Relaxed point defects in Zn3TeSe2 (P3m1)

Each is one defect in a periodic cell, named by the atoms that it adds and removes. Nearby atoms may have rearranged, and its site needn't be the most stable one. Unless it was free, the lattice is the bulk crystal's, which may come from another functional.

Zn in place of one Se atom (Se27Te14Zn43, charge -3, atomic moments summing to 0.5 μB), relaxed in r2SCAN:
84
Lattice="-8.2189 -7.1178 0 2.0547 -10.6766 0 -2.0547 -3.5589 20.2329" pbc="T T T"
Zn -6.188 -15.411 0.022
Zn 0.03 -11.896 0.038
Zn -6.125 -8.269 0.023
Zn -2.036 -8.305 0.026
Zn -4.089 -4.736 0.04
Zn 0.012 -4.743 0.015
Te -4.111 -11.867 2.483
Te -6.166 -15.414 2.71
Te -0.006 -11.858 2.713
Te -6.161 -8.304 2.705
Te -2.054 -8.309 2.708
Te -4.11 -4.743 2.719
Te 0.005 -4.747 2.697
Zn -2.147 -12.994 3.641
Zn -4.106 -9.61 3.632
Zn -6.063 -12.989 3.651
Zn -8.222 -9.491 3.68
Zn 0.011 -9.489 3.708
Zn -6.16 -5.938 3.703
Zn -2.047 -5.934 3.688
Te -6.15 -13.043 6.311
Te -2.053 -13.041 6.293
Te -8.217 -9.491 6.32
Te -4.109 -9.498 6.291
Te -6.159 -5.928 6.341
Te -2.048 -5.926 6.326
Te 0.01 -9.485 6.351
Zn -8.209 -11.86 7.338
Zn -4.103 -11.858 7.336
Zn -0.008 -11.87 7.335
Zn -6.158 -8.313 7.33
Zn -2.076 -8.301 7.335
Zn -4.101 -4.722 7.33
Zn -6.158 -15.4 7.368
Se -6.157 -15.429 9.8
Se -8.217 -11.867 9.777
Se -4.09 -11.865 9.773
Se 0.003 -11.881 9.773
Se -6.159 -8.332 9.768
Se -2.069 -8.303 9.772
Se -4.09 -4.738 9.769
Zn -4.068 -16.634 10.561
Zn -2.044 -13.057 10.59
Zn -6.147 -13.035 10.585
Zn -8.213 -9.503 10.583
Zn -4.103 -9.508 10.589
Zn -0.015 -9.508 10.572
Zn -2.046 -5.937 10.582
Se -4.055 -16.641 12.964
Se -2.057 -13.072 13.025
Se -6.15 -13.041 12.99
Se -8.224 -9.482 13.02
Se -4.104 -9.51 13.023
Se -0.02 -9.514 12.979
Se -2.021 -5.938 13.017
Zn -8.177 -11.864 13.822
Zn -4.131 -11.88 13.842
Zn -0.023 -11.844 13.833
Zn -6.156 -8.295 13.83
Zn -2.039 -8.326 13.818
Zn -4.101 -4.776 13.833
Zn -6.133 -15.472 13.99
Zn -6.19 -15.411 16.273
Se -2.024 -15.434 16.264
Se -4.128 -11.901 16.28
Se -8.272 -11.763 16.26
Se -0.056 -11.796 16.272
Se -6.168 -8.356 16.261
Se -2.183 -8.278 16.253
Zn -4.226 -16.571 16.971
Zn -8.263 -16.438 17.022
Zn -6.301 -13.114 17.046
Zn -2.05 -13.074 17.004
Zn -4.158 -9.549 17.023
Zn -8.271 -9.416 17.005
Zn -2.048 -5.912 17.007
Zn -6.121 -15.44 18.658
Se -8.279 -16.648 19.537
Se -2.043 -13.081 19.503
Se -8.222 -9.457 19.505
Se -4.096 -9.503 19.514
Se -1.997 -5.923 19.501
Se -3.977 -16.675 19.558
Se -6.141 -12.96 19.556

Zn in place of one Te atom (Se28Te13Zn43, charge +1, atomic moments summing to 0.5 μB), relaxed in r2SCAN:
84
Lattice="-8.2189 -7.1178 0 2.0547 -10.6766 0 -2.0547 -3.5589 20.2329" pbc="T T T"
Zn -4.123 -11.854 0.003
Zn -0.011 -11.856 0.022
Zn -6.212 -8.336 0.007
Te -4.234 -12.023 2.648
Te -6.198 -8.281 2.647
Te -2.182 -8.341 2.623
Te -0.058 -4.747 2.624
Te -4.06 -4.606 2.629
Te 0.06 -11.651 2.667
Zn -6.052 -15.494 3.22
Zn -6.344 -13.073 3.749
Zn -2.004 -12.901 3.672
Zn -4.222 -9.616 3.665
Zn -8.257 -9.47 3.684
Zn -0.069 -9.245 3.717
Zn -2.113 -5.961 3.656
Zn -6.022 -5.904 3.654
Te -6.155 -13.063 6.326
Te -2.033 -13.049 6.28
Te -8.211 -9.498 6.293
Te -4.106 -9.509 6.28
Te 0.012 -9.487 6.314
Te -6.13 -5.943 6.29
Te -2.056 -5.936 6.271
Zn -6.14 -15.446 7.336
Zn -8.231 -11.87 7.316
Zn -4.081 -11.865 7.321
Zn 0.008 -11.872 7.322
Zn -6.156 -8.311 7.319
Zn -2.057 -8.295 7.313
Zn -4.1 -4.742 7.318
Se -6.157 -15.43 9.768
Se -8.22 -11.868 9.757
Se -4.109 -11.868 9.759
Se 0.004 -11.862 9.763
Se -6.163 -8.31 9.758
Se -2.058 -8.308 9.755
Se -4.102 -4.741 9.758
Zn -4.093 -16.614 10.524
Zn -6.161 -13.055 10.524
Zn -2.048 -13.052 10.53
Zn -8.214 -9.499 10.531
Zn -4.108 -9.498 10.526
Zn 0.003 -9.493 10.529
Zn -2.048 -5.939 10.525
Se -4.113 -16.603 12.984
Se -6.175 -13.044 12.983
Se -2.062 -13.041 12.992
Se -8.228 -9.487 12.995
Se -4.123 -9.487 12.986
Se -0.009 -9.488 12.993
Se -2.063 -5.927 12.984
Zn -6.173 -15.414 13.736
Zn -2.067 -15.414 13.743
Zn -4.128 -11.854 13.745
Zn -0.012 -11.854 13.749
Zn -6.178 -8.291 13.748
Zn -2.075 -8.298 13.737
Zn -8.234 -11.859 13.75
Se -6.185 -15.416 16.208
Se -2.077 -15.413 16.214
Se -8.246 -11.858 16.222
Se -0.025 -11.859 16.249
Se -4.156 -11.849 16.215
Se -6.187 -8.283 16.22
Se -2.089 -8.291 16.208
Zn -8.246 -16.572 16.947
Zn -4.126 -16.589 16.979
Zn -6.194 -13.056 16.98
Zn -2.116 -13.052 16.952
Zn -8.209 -9.499 16.975
Zn -4.135 -9.481 16.968
Zn -2.079 -5.924 16.977
Se -8.256 -16.564 19.444
Se -2.116 -13.042 19.449
Se -4.156 -9.479 19.44
Se -4.122 -16.568 19.457
Se -6.202 -13.054 19.457
Se -8.217 -9.496 19.479
Se -2.093 -5.927 19.453
Zn -8.252 -18.964 19.593
Zn -4.179 -11.825 20.215
Zn -2.129 -8.293 20.208
Zn -6.175 -8.242 20.225
